Relaxed crystal structures

Y2MnCrO6 (P21/c), relaxed in r2SCAN+U:
{"group": "P2_1/n", "cell": {"a": 5.294, "b": 5.673, "c": 7.393, "beta": 89.39}, "sites": [["Y", "4e", 0.9811, 0.0735, 0.2493], ["Mn", "2b", 0.5, 0, 0], ["Cr", "2c", 0, 0.5, 0], ["O", "4e", 0.6971, 0.3156, 0.0571], ["O", "4e", 0.8123, 0.8038, 0.0525], ["O", "4e", 0.1093, 0.462, 0.2554]]}

Lu2MnFeO6 (P21/c), relaxed in r2SCAN+U:
{"group": "P2_1/n", "cell": {"a": 5.204, "b": 5.667, "c": 7.426, "beta": 89.26}, "sites": [["Lu", "4e", 0.9781, 0.0796, 0.2476], ["Mn", "2b", 0.5, 0, 0], ["Fe", "2c", 0, 0.5, 0], ["O", "4e", 0.6941, 0.3211, 0.0653], ["O", "4e", 0.8087, 0.8169, 0.0571], ["O", "4e", 0.1243, 0.4544, 0.2573]]}

Y2MnFeO6 (P21/m), relaxed in r2SCAN+U:
{"group": "P2_1/m", "cell": {"a": 5.71, "b": 7.51, "c": 5.28, "beta": 87.48}, "sites": [["Y", "2e", 0.079, 0.25, 0.9746], ["Y", "2e", 0.5742, 0.25, 0.5111], ["Mn", "2c", 0, 0, 0.5], ["Fe", "2b", 0.5, 0, 0], ["O", "2e", 0.4597, 0.25, 0.1128], ["O", "2e", 0.9631, 0.25, 0.3866], ["O", "4f", 0.3171, 0.0565, 0.6985], ["O", "4f", 0.8164, 0.0556, 0.8026]]}
